Relaxed surfaces of BaSr3Cu12O16 (Immm)

Miller indices refer to the conventional cell with roughly a = 5.5 Å, b = 11.0 Å, c = 14.7 Å. A slab's termination, or an adsorbate's site, needn't be the most stable one. Unless it was free, the lattice is the bulk crystal's, which may come from another functional.

A (001) slab (2 Ba, 24 Cu, 32 O and 6 Sr atoms), relaxed in r2SCAN with the first 30 atoms held:
64
Lattice="5.478 0 0 0 10.9244 0 0 0 30.4144" pbc="T T F"
O 1.343 4.07 13.232
O 4.135 4.07 13.232
Cu 0 5.462 13.208
O 1.343 6.854 13.232
O 4.135 6.854 13.232
Cu 0 2.706 13.318
Cu 2.739 2.737 13.293
Cu 0 8.218 13.318
Cu 2.739 8.188 13.293
Cu 2.739 0 13.405
O 1.386 1.375 13.403
O 4.092 1.375 13.403
O 1.386 9.55 13.403
O 4.092 9.55 13.403
Sr 0 0 15.207
Ba 2.739 5.462 15.207
Cu 2.739 0 17.01
O 1.386 1.375 17.012
O 4.092 1.375 17.012
O 1.386 9.55 17.012
O 4.092 9.55 17.012
Cu 0 2.706 17.096
Cu 2.739 2.737 17.122
Cu 0 8.218 17.096
Cu 2.739 8.188 17.122
O 1.343 4.07 17.182
O 4.135 4.07 17.182
Cu 0 5.462 17.207
O 1.343 6.854 17.182
O 4.135 6.854 17.182
Ba 0 0 8.122
O 1.388 1.374 9.731
O 4.09 1.374 9.731
Cu 2.739 2.81 9.719
Cu 0 5.462 9.724
Cu 2.739 8.114 9.719
O 1.388 9.55 9.731
O 4.09 9.55 9.731
Cu 2.739 0 9.853
Cu 0 2.723 9.896
O 1.314 4.055 9.858
O 4.164 4.055 9.858
O 1.314 6.87 9.858
O 4.164 6.87 9.858
Cu 0 8.201 9.896
Sr 2.739 5.462 11.415
Sr 0 0 11.683
Sr 2.739 5.462 18.823
Sr 0 0 18.893
O 1.426 1.414 20.436
O 4.052 1.414 20.436
O 1.426 9.51 20.436
O 4.052 9.51 20.436
Cu 2.739 0 20.569
Cu 2.739 2.744 20.557
Cu 2.739 8.18 20.557
Cu 0 2.644 20.699
Cu 0 5.462 20.722
Cu 0 8.281 20.699
O 1.351 4.081 20.828
O 4.127 4.081 20.828
O 1.351 6.844 20.828
O 4.127 6.844 20.828
Sr 2.739 5.462 22.195

A (001) slab (2 Ba, 24 Cu, 32 O and 6 Sr atoms), relaxed in r2SCAN:
64
Lattice="5.478 0 0 0 10.9244 0 0 0 30.5338" pbc="T T F"
Sr 0 0 8.115
O 1.403 1.406 9.433
O 4.075 1.406 9.433
O 1.403 9.518 9.433
O 4.075 9.518 9.433
Cu 2.739 0 9.513
Cu 2.739 2.838 9.643
Cu 2.739 8.087 9.643
Cu 0 2.722 9.766
Cu 0 8.202 9.766
Cu 0 5.462 9.865
O 1.312 4.045 9.993
O 4.166 4.045 9.993
O 1.312 6.879 9.993
O 4.166 6.879 9.993
Sr 2.739 5.462 11.544
Ba 0 0 11.663
O 1.392 1.388 13.518
O 4.086 1.388 13.518
Cu 0 2.731 13.53
Cu 2.739 2.762 13.49
O 1.352 4.088 13.485
O 4.126 4.088 13.485
Cu 0 5.462 13.453
O 1.352 6.837 13.485
O 4.126 6.837 13.485
Cu 0 8.193 13.53
Cu 2.739 8.163 13.49
O 1.392 9.537 13.518
O 4.086 9.537 13.518
Cu 2.739 0 13.571
Sr 2.739 5.462 15.205
Sr 0 0 15.33
O 1.387 1.375 17.049
O 4.091 1.375 17.049
Cu 0 2.701 17.045
Cu 2.739 2.731 17.005
O 1.347 4.075 17.017
O 4.131 4.075 17.017
Cu 0 5.462 16.964
O 1.347 6.85 17.017
O 4.131 6.85 17.017
Cu 0 8.224 17.045
Cu 2.739 8.193 17.005
O 1.387 9.55 17.049
O 4.091 9.55 17.049
Cu 2.739 0 17.082
Ba 2.739 5.462 18.872
Sr 0 0 18.99
O 1.427 1.417 20.54
O 4.051 1.417 20.54
O 1.427 9.507 20.54
O 4.051 9.507 20.54
Cu 2.739 0 20.67
Cu 2.739 2.74 20.768
Cu 2.739 8.184 20.768
Cu 0 2.625 20.891
Cu 0 8.3 20.891
Cu 0 5.462 21.021
O 1.336 4.056 21.101
O 4.142 4.056 21.101
O 1.336 6.868 21.101
O 4.142 6.868 21.101
Sr 2.739 5.462 22.419

A (012) slab (4 Ba, 48 Cu, 64 O and 12 Sr atoms), relaxed in r2SCAN:
128
Lattice="5.478 0 0 0 26.2859 0 0 0 27.9876" pbc="T T F"
Cu 2.739 4.419 7.685
Cu 2.739 17.725 7.81
O 1.334 4.053 8.809
O 4.144 4.053 8.809
O 1.335 17.22 8.885
O 4.143 17.22 8.885
O 1.433 10.564 9.078
O 4.045 10.564 9.078
O 1.424 23.629 9.067
O 4.054 23.629 9.067
Cu 0 15.957 9.341
Cu 0 2.871 9.433
Cu 0 9.44 9.417
Cu 2.739 9.375 9.42
Ba 2.739 25.746 9.403
Sr 0 6.02 9.481
Cu 2.739 16.004 9.543
Cu 2.739 22.492 9.539
Cu 2.739 2.952 9.646
Sr 2.739 12.533 9.584
Sr 0 19.164 9.638
Cu 0 22.555 9.553
O 1.427 8.123 9.886
O 4.051 8.123 9.886
O 1.351 14.765 10.053
O 4.127 14.765 10.053
O 1.413 21.292 10.121
O 4.065 21.292 10.121
O 1.339 1.771 10.268
O 4.139 1.771 10.268
Cu 2.739 6.985 10.778
Cu 0 13.723 10.953
Cu 2.739 20.195 11.005
Cu 0 0.648 11.096
O 1.383 5.905 11.641
O 4.095 5.905 11.641
O 1.356 12.629 11.796
O 4.122 12.629 11.796
O 1.37 19.116 11.817
O 4.108 19.116 11.817
O 1.35 25.768 11.846
O 4.128 25.768 11.846
Cu 0 4.818 12.444
Cu 2.739 4.793 12.44
Ba 0 8.195 12.42
Sr 2.739 14.702 12.431
Sr 2.739 1.559 12.532
Cu 2.739 17.933 12.488
Cu 0 17.97 12.526
Sr 0 21.272 12.51
Cu 0 24.566 12.497
Cu 2.739 24.603 12.515
Cu 0 11.522 12.592
Cu 2.739 11.54 12.586
O 1.352 16.783 13.176
O 4.126 16.783 13.176
O 1.383 23.405 13.18
O 4.095 23.405 13.18
O 1.359 3.719 13.25
O 4.119 3.719 13.25
O 1.388 10.408 13.334
O 4.09 10.408 13.334
Cu 0 15.595 13.892
Cu 0 2.577 14.023
Cu 2.739 22.277 13.967
Cu 2.739 9.259 14.099
O 1.351 14.446 14.657
O 4.127 14.446 14.657
O 1.38 21.135 14.74
O 4.098 21.135 14.74
O 1.356 1.448 14.81
O 4.122 1.448 14.81
O 1.387 8.07 14.815
O 4.091 8.07 14.815
Cu 0 13.314 15.405
Cu 2.739 13.331 15.399
Cu 0 0.251 15.475
Cu 2.739 0.288 15.493
Sr 2.739 3.582 15.481
Cu 0 6.921 15.503
Cu 2.739 6.884 15.465
Cu 2.739 20.036 15.546
Sr 0 23.295 15.458
Sr 0 10.152 15.56
Ba 2.739 16.659 15.572
Cu 0 20.061 15.551
O 1.389 25.372 16.144
O 4.089 25.372 16.144
O 1.369 5.738 16.174
O 4.109 5.738 16.174
O 1.383 12.225 16.195
O 4.095 12.225 16.195
O 1.356 18.949 16.349
O 4.122 18.949 16.349
Cu 2.739 24.205 16.894
Cu 0 4.658 16.986
Cu 2.739 11.13 17.038
Cu 0 17.869 17.213
O 1.4 23.083 17.723
O 4.078 23.083 17.723
O 1.326 3.562 17.87
O 4.152 3.562 17.87
O 1.388 10.088 17.938
O 4.09 10.088 17.938
O 1.312 16.731 18.104
O 4.166 16.731 18.104
Cu 0 21.902 18.344
Cu 2.739 2.299 18.437
Sr 2.739 5.689 18.353
Cu 0 8.849 18.448
Sr 0 12.32 18.407
Cu 0 2.362 18.452
Sr 2.739 18.833 18.509
Cu 2.739 15.413 18.573
Cu 0 15.479 18.57
Cu 2.739 21.983 18.557
Ba 0 25.393 18.587
Cu 2.739 8.896 18.65
O 1.315 1.224 18.924
O 4.163 1.224 18.924
O 1.305 14.29 18.913
O 4.173 14.29 18.913
O 1.404 7.634 19.106
O 4.074 7.634 19.106
O 1.405 20.8 19.181
O 4.073 20.8 19.181
Cu 0 7.13 20.182
Cu 0 20.435 20.305

A (013) slab (3 Ba, 36 Cu, 48 O and 9 Sr atoms, net moment 0.7 μB), relaxed in r2SCAN with the first 39 atoms held:
96
Lattice="5.478 0 0 2.739 17.942 0 0 0 29.9444" pbc="T T F"
Cu 5.478 8.779 12.349
O 4.082 16.396 12.602
O 6.874 16.396 12.602
Sr 5.478 2.976 12.748
O 1.343 7.498 12.894
O 4.135 7.498 12.894
Cu 2.739 15.115 13.146
Cu 5.478 6.217 13.371
Cu 2.739 6.255 13.381
O 4.082 13.854 13.736
O 6.874 13.854 13.736
O 1.386 4.966 13.836
O 4.092 4.966 13.836
Sr 2.739 9.477 13.914
Cu 5.478 12.66 14.334
Cu 2.739 3.71 14.394
Cu 2.739 12.643 14.369
O 1.386 2.455 14.955
O 4.092 2.455 14.955
O 4.125 11.461 14.989
O 6.831 11.461 14.989
Ba 5.478 15.929 14.972
Cu 2.739 1.256 15.611
Cu 5.478 1.274 15.575
Cu 5.478 10.206 15.55
Sr 5.478 4.44 16.03
O 4.125 8.95 16.109
O 6.831 8.95 16.109
O 1.343 0.063 16.209
O 4.135 0.063 16.209
Cu 2.739 7.7 16.574
Cu 5.478 7.661 16.563
Cu 2.739 16.744 16.798
O 1.396 6.419 17.051
O 4.082 6.419 17.051
Sr 2.739 10.941 17.197
O 4.082 15.462 17.343
O 6.874 15.462 17.343
Cu 2.739 5.138 17.595
Cu 2.739 0.156 7.465
O 4.077 17.545 8.509
O 6.879 17.545 8.509
Cu 2.739 16.307 8.91
Cu 5.478 16.216 9.029
Sr 5.478 1.429 9.541
O 4.018 15.097 9.498
O 6.938 15.097 9.498
O 1.437 5.893 9.752
O 4.041 5.893 9.752
Cu 2.739 4.699 10.039
Cu 2.739 13.711 9.977
Cu 5.478 4.771 10.058
O 1.416 3.429 10.412
O 4.062 3.429 10.412
Ba 2.739 7.946 10.482
O 4.043 12.481 10.696
O 6.913 12.481 10.696
Cu 2.739 2.185 11.08
Cu 5.478 11.293 11.102
Cu 2.739 11.262 11.278
Sr 5.478 14.371 11.498
O 1.37 0.984 11.672
O 4.108 0.984 11.672
O 4.147 10.027 11.72
O 6.809 10.027 11.72
Cu 5.478 17.618 12.107
Cu 2.739 17.663 12.152
Cu 2.739 14.179 17.788
Cu 5.478 14.211 17.826
O 1.392 3.875 18.219
O 4.086 3.875 18.219
O 4.108 12.925 18.274
O 6.848 12.925 18.274
Sr 5.478 17.392 18.273
Cu 2.739 2.665 18.823
Cu 5.478 2.678 18.817
Cu 5.478 11.713 18.868
Ba 5.478 6.055 19.406
O 1.373 1.475 19.526
O 4.105 1.475 19.526
O 4.151 10.473 19.54
O 6.805 10.473 19.54
Cu 2.739 9.141 19.92
Cu 5.478 0.151 20.003
Cu 5.478 9.206 19.963
O 1.319 8.01 20.272
O 4.159 8.01 20.272
Sr 2.739 12.446 20.399
O 4.107 16.858 20.664
O 6.849 16.858 20.664
Cu 5.478 15.492 20.957
Cu 2.739 15.557 21.195
Sr 2.739 0.723 21.358
O 4.061 14.225 21.477
O 6.895 14.225 21.477
Cu 5.478 13.584 22.456

A (011) slab (2 Ba, 24 Cu, 32 O and 6 Sr atoms), relaxed in r2SCAN with the first 37 atoms held:
64
Lattice="5.478 0 0 2.739 9.1231 0 0 0 33.2999" pbc="T T F"
Sr 2.739 5.557 12.317
O 4.125 7.813 12.287
O 6.831 7.813 12.287
O 1.343 3.331 12.391
O 4.135 3.331 12.391
Cu 5.478 2.445 13.432
Cu 2.739 2.484 13.423
Cu 5.478 6.991 13.389
O 1.386 1.58 14.448
O 4.092 1.58 14.448
O 4.125 6.167 14.489
O 6.831 6.167 14.489
Sr 2.739 8.435 14.469
Cu 2.739 0.756 15.548
Cu 2.739 5.302 15.505
Cu 5.478 5.263 15.514
O 1.396 4.417 16.546
O 4.082 4.417 16.546
Sr 5.478 2.191 16.62
O 4.125 9.057 16.65
O 6.831 9.057 16.65
Cu 2.739 3.563 17.646
Cu 2.739 8.328 17.767
Cu 5.478 8.33 17.807
O 1.396 2.75 18.776
O 4.082 2.75 18.776
Ba 5.478 5.165 18.844
O 4.082 7.58 18.911
O 6.874 7.58 18.911
Cu 2.739 2.002 19.92
Cu 5.478 2 19.88
Cu 2.739 6.766 20.041
O 1.353 1.272 21.037
O 4.125 1.272 21.037
O 4.082 5.913 21.141
O 6.874 5.913 21.141
Sr 5.478 8.139 21.067
O 3.825 6.945 8.393
Cu 2.819 8.338 9.071
Cu 2.507 5.914 9.164
Cu 5.214 6.045 9.268
O 6.612 5.002 9.949
O 4.182 0.174 10.009
Ba 2.745 2.461 10.088
O 1.337 0.295 10.157
O 3.984 4.829 10.189
Cu 5.49 8.484 11.044
Cu 5.435 4.147 11.246
Cu 2.736 8.779 11.375
Cu 5.5 0.483 22.142
Cu 2.731 4.993 22.137
Cu 5.514 5.054 22.176
O 4.106 4.158 23.051
O 6.926 8.731 23.247
Sr 2.834 1.854 23.26
O 1.383 4.048 23.254
O 4.095 8.795 23.301
Cu 5.401 3.345 24.247
Cu 5.516 7.739 24.218
Cu 2.773 7.816 24.191
O 6.958 6.846 24.962
O 4.073 6.891 25.011
O 4.078 2.739 25.227
Sr 2.854 4.89 25.281

A (001) slab (4 Ba, 48 Cu, 64 O and 12 Sr atoms), relaxed in r2SCAN:
128
Lattice="10.9244 0 0 0 10.956 0 0 0 30.4144" pbc="T T F"
Ba 0 5.55 8.068
Sr 5.462 2.68 8.191
O 4.093 4.122 9.51
O 6.832 4.122 9.51
O 4.092 1.35 9.605
O 6.832 1.35 9.605
O 1.364 4.101 9.645
O 9.561 4.101 9.645
Cu 5.462 5.54 9.683
O 1.365 6.871 9.717
O 9.56 6.871 9.717
Cu 5.462 10.888 9.729
Cu 0 2.685 9.821
Cu 2.749 2.747 9.754
Cu 8.176 2.747 9.754
Cu 2.718 5.473 9.781
Cu 8.207 5.473 9.781
Cu 2.793 8.22 9.849
Cu 8.132 8.22 9.849
Cu 2.665 0.007 9.863
Cu 8.26 0.007 9.863
O 4.043 6.781 9.904
O 6.882 6.781 9.904
Cu 0 8.288 9.854
O 4.036 9.662 9.922
O 6.889 9.662 9.922
O 1.429 1.449 10.031
O 9.495 1.449 10.031
O 1.427 9.518 10.037
O 9.498 9.518 10.037
Sr 5.462 8.227 11.453
Sr 5.462 2.708 11.561
Sr 0 5.499 11.636
Sr 0 10.952 11.561
O 4.075 1.345 13.221
O 6.849 1.345 13.221
O 4.072 4.127 13.176
O 6.852 4.127 13.176
Cu 5.462 5.488 13.191
Cu 5.462 10.939 13.229
Cu 2.731 2.734 13.273
Cu 8.193 2.734 13.273
O 1.369 4.097 13.344
O 9.555 4.097 13.344
Cu 2.71 5.478 13.293
Cu 8.215 5.478 13.293
O 4.065 6.815 13.264
O 6.859 6.815 13.264
Cu 2.74 8.218 13.306
Cu 8.184 8.218 13.306
O 4.065 9.615 13.288
O 6.859 9.615 13.288
Cu 2.701 10.953 13.334
Cu 8.223 10.953 13.334
O 1.379 1.388 13.43
O 9.545 1.388 13.43
Cu 0 2.728 13.389
O 1.368 6.857 13.369
O 9.557 6.857 13.369
Cu 0 8.228 13.402
O 1.378 9.566 13.437
O 9.546 9.566 13.437
Ba 5.462 2.743 15.208
Sr 0 5.481 15.208
Ba 5.462 8.208 15.208
Sr 0 10.953 15.208
O 1.379 1.387 16.986
O 9.545 1.387 16.986
Cu 0 2.727 17.027
O 1.368 6.856 17.047
O 9.557 6.856 17.047
Cu 0 8.227 17.013
O 1.378 9.565 16.977
O 9.546 9.565 16.977
Cu 2.731 2.733 17.143
Cu 8.194 2.733 17.143
O 1.369 4.096 17.072
O 9.555 4.096 17.072
Cu 2.71 5.477 17.123
Cu 8.215 5.477 17.123
Cu 2.74 8.217 17.11
Cu 8.184 8.217 17.11
O 4.065 9.614 17.128
O 6.859 9.614 17.128
Cu 2.701 10.952 17.082
Cu 8.223 10.952 17.082
O 4.075 1.344 17.195
O 6.849 1.344 17.195
O 4.072 4.126 17.24
O 6.852 4.126 17.24
Cu 5.462 5.487 17.225
O 4.065 6.814 17.151
O 6.859 6.814 17.151
Cu 5.462 10.938 17.187
Sr 0 5.497 18.779
Sr 5.462 2.706 18.855
Sr 0 10.95 18.854
Sr 5.462 8.225 18.963
O 1.429 1.447 20.384
O 9.495 1.447 20.384
O 1.427 9.515 20.378
O 9.498 9.515 20.378
O 4.043 6.778 20.512
O 6.882 6.778 20.512
O 4.036 9.659 20.493
O 6.889 9.659 20.493
Cu 2.665 0.004 20.552
Cu 8.26 0.004 20.552
Cu 0 2.682 20.594
Cu 2.718 5.47 20.635
Cu 8.207 5.47 20.635
Cu 2.793 8.217 20.567
Cu 8.132 8.217 20.567
Cu 0 8.285 20.561
Cu 2.749 2.745 20.662
Cu 8.176 2.745 20.662
Cu 5.462 5.537 20.733
O 1.365 6.869 20.698
O 9.56 6.869 20.698
Cu 5.462 10.886 20.686
O 4.092 1.348 20.811
O 6.832 1.348 20.811
O 1.364 4.099 20.77
O 9.561 4.099 20.77
O 4.093 4.119 20.905
O 6.831 4.119 20.905
Sr 5.462 2.677 22.225
Ba 0 5.547 22.347
